Relaxed crystal structures

In2Al5N4 (P3m1), relaxed in r2SCAN:
{"group": "P3m1", "cell": {"a": 3.106, "c": 18.495}, "sites": [["Al", "1a", 0, 0, 0], ["N", "1a", 0, 0, 0.1044], ["Al", "1b", "1/3", "2/3", 0.1357], ["N", "1b", "1/3", "2/3", 0.2385], ["Al", "1a", 0, 0, 0.2702], ["N", "1a", 0, 0, 0.373], ["Al", "1b", "1/3", "2/3", 0.4048], ["N", "1b", "1/3", "2/3", 0.5077], ["Al", "1a", 0, 0, 0.5405], ["In", "1a", 0, 0, 0.6922], ["In", "1b", "1/3", "2/3", 0.8516]]}

In2Al5N4 (R3m), relaxed in r2SCAN:
{"group": "R3m", "cell": {"a": 3.109, "c": 55.396}, "sites": [["Al", "3a", 0, 0, 0], ["N", "3a", 0, 0, 0.0349], ["Al", "3a", 0, 0, 0.3785], ["N", "3a", 0, 0, 0.4129], ["Al", "3a", 0, 0, 0.09], ["N", "3a", 0, 0, 0.1244], ["Al", "3a", 0, 0, 0.4682], ["N", "3a", 0, 0, 0.5026], ["Al", "3a", 0, 0, 0.1801], ["In", "3a", 0, 0, 0.2305], ["In", "3a", 0, 0, 0.9469]]}

In5Al7N7 (P3m1), relaxed in r2SCAN:
{"group": "P3m1", "cell": {"a": 3.132, "c": 64.583}, "sites": [["N", "1a", 0, 0, 0], ["Al", "1b", "1/3", "2/3", 0.0085], ["N", "1b", "1/3", "2/3", 0.0381], ["Al", "1a", 0, 0, 0.0468], ["N", "1a", 0, 0, 0.0763], ["Al", "1b", "1/3", "2/3", 0.0851], ["N", "1b", "1/3", "2/3", 0.1147], ["Al", "1a", 0, 0, 0.1234], ["N", "1a", 0, 0, 0.153], ["Al", "1b", "1/3", "2/3", 0.1618], ["N", "1b", "1/3", "2/3", 0.1913], ["Al", "1a", 0, 0, 0.2001], ["N", "1a", 0, 0, 0.2296], ["Al", "1b", "1/3", "2/3", 0.2384], ["N", "1b", "1/3", "2/3", 0.2679], ["Al", "1a", 0, 0, 0.2767], ["N", "1a", 0, 0, 0.3063], ["Al", "1b", "1/3", "2/3", 0.315], ["N", "1b", "1/3", "2/3", 0.3446], ["Al", "1a", 0, 0, 0.3534], ["N", "1a", 0, 0, 0.3829], ["Al", "1b", "1/3", "2/3", 0.3917], ["N", "1b", "1/3", "2/3", 0.4212], ["Al", "1a", 0, 0, 0.43], ["N", "1a", 0, 0, 0.4595], ["Al", "1b", "1/3", "2/3", 0.4683], ["N", "1b", "1/3", "2/3", 0.4979], ["Al", "1a", 0, 0, 0.5069], ["In", "1a", 0, 0, 0.5501], ["In", "1c", "2/3", "1/3", 0.5937], ["In", "1b", "1/3", "2/3", 0.6413], ["In", "1a", 0, 0, 0.6876], ["In", "1c", "2/3", "1/3", 0.7336], ["In", "1b", "1/3", "2/3", 0.7797], ["In", "1a", 0, 0, 0.8256], ["In", "1c", "2/3", "1/3", 0.8714], ["In", "1b", "1/3", "2/3", 0.9173], ["In", "1a", 0, 0, 0.965]]}

Al8Sn5N8 (P3m1), relaxed in r2SCAN:
{"group": "P3m1", "cell": {"a": 3.135, "c": 70.408}, "sites": [["N", "1a", 0, 0, 0], ["Al", "1b", "1/3", "2/3", 0.0078], ["N", "1b", "1/3", "2/3", 0.0349], ["Al", "1a", 0, 0, 0.043], ["N", "1a", 0, 0, 0.0701], ["Al", "1b", "1/3", "2/3", 0.0782], ["N", "1b", "1/3", "2/3", 0.1052], ["Al", "1a", 0, 0, 0.1133], ["N", "1a", 0, 0, 0.1404], ["Al", "1b", "1/3", "2/3", 0.1485], ["N", "1b", "1/3", "2/3", 0.1755], ["Al", "1a", 0, 0, 0.1836], ["N", "1a", 0, 0, 0.2107], ["Al", "1b", "1/3", "2/3", 0.2188], ["N", "1b", "1/3", "2/3", 0.2459], ["Al", "1a", 0, 0, 0.254], ["N", "1a", 0, 0, 0.281], ["Al", "1b", "1/3", "2/3", 0.2891], ["N", "1b", "1/3", "2/3", 0.3162], ["Al", "1a", 0, 0, 0.3243], ["N", "1a", 0, 0, 0.3513], ["Al", "1b", "1/3", "2/3", 0.3594], ["N", "1b", "1/3", "2/3", 0.3865], ["Al", "1a", 0, 0, 0.3946], ["N", "1a", 0, 0, 0.4217], ["Al", "1b", "1/3", "2/3", 0.4298], ["N", "1b", "1/3", "2/3", 0.4568], ["Al", "1a", 0, 0, 0.4649], ["N", "1a", 0, 0, 0.492], ["Al", "1b", "1/3", "2/3", 0.5001], ["N", "1b", "1/3", "2/3", 0.5272], ["Al", "1a", 0, 0, 0.5355], ["Sn", "1a", 0, 0, 0.5749], ["Sn", "1a", 0, 0, 0.6178], ["Sn", "1a", 0, 0, 0.6611], ["Sn", "1a", 0, 0, 0.7053], ["Sn", "1a", 0, 0, 0.7489], ["Sn", "1a", 0, 0, 0.7924], ["Sn", "1a", 0, 0, 0.8354], ["Sn", "1a", 0, 0, 0.8788], ["Sn", "1a", 0, 0, 0.9229], ["Sn", "1a", 0, 0, 0.968]]}

TlAl2N2 (P3m1), relaxed in r2SCAN:
{"group": "P3m1", "cell": {"a": 3.148, "c": 16.569}, "sites": [["N", "1a", 0, 0, 0], ["Al", "1b", "1/3", "2/3", 0.0286], ["N", "1b", "1/3", "2/3", 0.1463], ["Al", "1a", 0, 0, 0.1752], ["N", "1a", 0, 0, 0.2929], ["Al", "1b", "1/3", "2/3", 0.3221], ["N", "1b", "1/3", "2/3", 0.4401], ["Al", "1a", 0, 0, 0.4703], ["Tl", "1a", 0, 0, 0.6482], ["Tl", "1a", 0, 0, 0.8515]]}

In5Al7N7 (P3m1), relaxed in r2SCAN:
{"group": "P3m1", "cell": {"a": 3.13, "c": 129.328}, "sites": [["N", "1a", 0, 0, 0], ["N", "1b", "1/3", "2/3", 0.019], ["N", "1a", 0, 0, 0.0382], ["N", "1b", "1/3", "2/3", 0.0573], ["N", "1a", 0, 0, 0.0765], ["N", "1b", "1/3", "2/3", 0.0956], ["N", "1a", 0, 0, 0.1148], ["N", "1b", "1/3", "2/3", 0.1339], ["N", "1a", 0, 0, 0.1531], ["N", "1b", "1/3", "2/3", 0.1722], ["N", "1a", 0, 0, 0.1914], ["N", "1b", "1/3", "2/3", 0.2105], ["N", "1a", 0, 0, 0.2297], ["N", "1b", "1/3", "2/3", 0.2488], ["N", "1a", 0, 0, 0.268], ["N", "1b", "1/3", "2/3", 0.2871], ["N", "1a", 0, 0, 0.3063], ["N", "1b", "1/3", "2/3", 0.3255], ["N", "1a", 0, 0, 0.3446], ["N", "1b", "1/3", "2/3", 0.3638], ["N", "1a", 0, 0, 0.3829], ["N", "1b", "1/3", "2/3", 0.4021], ["N", "1a", 0, 0, 0.4212], ["N", "1b", "1/3", "2/3", 0.4404], ["N", "1a", 0, 0, 0.4595], ["N", "1b", "1/3", "2/3", 0.4787], ["N", "1a", 0, 0, 0.4978], ["N", "1b", "1/3", "2/3", 0.517], ["Al", "1b", "1/3", "2/3", 0.0043], ["Al", "1a", 0, 0, 0.0234], ["Al", "1b", "1/3", "2/3", 0.0426], ["Al", "1a", 0, 0, 0.0617], ["Al", "1b", "1/3", "2/3", 0.0809], ["Al", "1a", 0, 0, 0.1], ["Al", "1b", "1/3", "2/3", 0.1192], ["Al", "1a", 0, 0, 0.1383], ["Al", "1b", "1/3", "2/3", 0.1575], ["Al", "1a", 0, 0, 0.1767], ["Al", "1b", "1/3", "2/3", 0.1958], ["Al", "1a", 0, 0, 0.215], ["Al", "1b", "1/3", "2/3", 0.2341], ["Al", "1a", 0, 0, 0.2533], ["Al", "1b", "1/3", "2/3", 0.2724], ["Al", "1a", 0, 0, 0.2916], ["Al", "1b", "1/3", "2/3", 0.3107], ["Al", "1a", 0, 0, 0.3299], ["Al", "1b", "1/3", "2/3", 0.349], ["Al", "1a", 0, 0, 0.3682], ["Al", "1b", "1/3", "2/3", 0.3873], ["Al", "1a", 0, 0, 0.4065], ["Al", "1b", "1/3", "2/3", 0.4256], ["Al", "1a", 0, 0, 0.4448], ["Al", "1b", "1/3", "2/3", 0.464], ["Al", "1a", 0, 0, 0.4831], ["Al", "1b", "1/3", "2/3", 0.5023], ["Al", "1a", 0, 0, 0.5216], ["In", "1a", 0, 0, 0.5431], ["In", "1c", "2/3", "1/3", 0.565], ["In", "1b", "1/3", "2/3", 0.5889], ["In", "1a", 0, 0, 0.612], ["In", "1c", "2/3", "1/3", 0.635], ["In", "1b", "1/3", "2/3", 0.6583], ["In", "1a", 0, 0, 0.6813], ["In", "1c", "2/3", "1/3", 0.7045], ["In", "1b", "1/3", "2/3", 0.7276], ["In", "1a", 0, 0, 0.7507], ["In", "1c", "2/3", "1/3", 0.7739], ["In", "1b", "1/3", "2/3", 0.797], ["In", "1a", 0, 0, 0.8203], ["In", "1c", "2/3", "1/3", 0.8433], ["In", "1b", "1/3", "2/3", 0.8665], ["In", "1a", 0, 0, 0.8896], ["In", "1c", "2/3", "1/3", 0.9129], ["In", "1b", "1/3", "2/3", 0.9358], ["In", "1a", 0, 0, 0.9584], ["In", "1a", 0, 0, 0.9827]]}

In5Al7N7 (Cm), relaxed in r2SCAN:
{"group": "Cm", "cell": {"a": 132.55, "b": 3.119, "c": 5.396, "beta": 91.96}, "sites": [["In", "2a", 0, 0, 0], ["In", "2a", 0.011, 0, 0.5078], ["In", "2a", 0.0254, 0, 0.0038], ["In", "2a", 0.0494, 0, 0.9379], ["In", "2a", 0.0737, 0, 0.9002], ["In", "2a", 0.098, 0, 0.656], ["In", "2a", 0.3842, 0, 0.8788], ["In", "2a", 0.4069, 0, 0.9187], ["In", "2a", 0.4512, 0, 0.9678], ["In", "2a", 0.4637, 0, 0.4793], ["In", "2a", 0.4772, 0, 0.9894], ["In", "2a", 0.5327, 0, 0.5032], ["In", "2a", 0.5559, 0, 0.4378], ["In", "2a", 0.5789, 0, 0.4052], ["In", "2a", 0.5985, 0, 0.1453], ["In", "2a", 0.8841, 0, 0.3798], ["In", "2a", 0.9146, 0, 0.4238], ["In", "2a", 0.9287, 0, 0.9398], ["In", "2a", 0.9402, 0, 0.4512], ["In", "2a", 0.9863, 0, 0.4938], ["Al", "2a", 0.1193, 0, 0.6559], ["Al", "2a", 0.1383, 0, 0.3394], ["Al", "2a", 0.157, 0, 0.6884], ["Al", "2a", 0.1757, 0, 0.3707], ["Al", "2a", 0.1944, 0, 0.7198], ["Al", "2a", 0.2132, 0, 0.4021], ["Al", "2a", 0.2319, 0, 0.7512], ["Al", "2a", 0.2506, 0, 0.4336], ["Al", "2a", 0.2693, 0, 0.7827], ["Al", "2a", 0.2881, 0, 0.4651], ["Al", "2a", 0.3068, 0, 0.8142], ["Al", "2a", 0.3255, 0, 0.4965], ["Al", "2a", 0.3443, 0, 0.8456], ["Al", "2a", 0.363, 0, 0.5276], ["Al", "2a", 0.6194, 0, 0.1575], ["Al", "2a", 0.6382, 0, 0.839], ["Al", "2a", 0.657, 0, 0.1882], ["Al", "2a", 0.6757, 0, 0.8706], ["Al", "2a", 0.6944, 0, 0.2198], ["Al", "2a", 0.7132, 0, 0.9021], ["Al", "2a", 0.7319, 0, 0.2512], ["Al", "2a", 0.7506, 0, 0.9336], ["Al", "2a", 0.7693, 0, 0.2827], ["Al", "2a", 0.7881, 0, 0.9651], ["Al", "2a", 0.8068, 0, 0.3142], ["Al", "2a", 0.8255, 0, 0.9966], ["Al", "2a", 0.8443, 0, 0.3457], ["Al", "2a", 0.863, 0, 0.0284], ["N", "2a", 0.1239, 0, 0.3276], ["N", "2a", 0.1426, 0, 0.6765], ["N", "2a", 0.1613, 0, 0.3585], ["N", "2a", 0.18, 0, 0.7077], ["N", "2a", 0.1988, 0, 0.39], ["N", "2a", 0.2175, 0, 0.7392], ["N", "2a", 0.2362, 0, 0.4214], ["N", "2a", 0.255, 0, 0.7707], ["N", "2a", 0.2737, 0, 0.4529], ["N", "2a", 0.2924, 0, 0.8022], ["N", "2a", 0.3111, 0, 0.4844], ["N", "2a", 0.3299, 0, 0.8337], ["N", "2a", 0.3486, 0, 0.5162], ["N", "2a", 0.3672, 0, 0.8649], ["N", "2a", 0.6238, 0, 0.8266], ["N", "2a", 0.6426, 0, 0.1761], ["N", "2a", 0.6613, 0, 0.8585], ["N", "2a", 0.68, 0, 0.2078], ["N", "2a", 0.6988, 0, 0.89], ["N", "2a", 0.7175, 0, 0.2392], ["N", "2a", 0.7362, 0, 0.9214], ["N", "2a", 0.755, 0, 0.2707], ["N", "2a", 0.7737, 0, 0.9529], ["N", "2a", 0.7924, 0, 0.3022], ["N", "2a", 0.8111, 0, 0.9844], ["N", "2a", 0.8299, 0, 0.3336], ["N", "2a", 0.8486, 0, 0.0155], ["N", "2a", 0.8671, 0, 0.365]]}
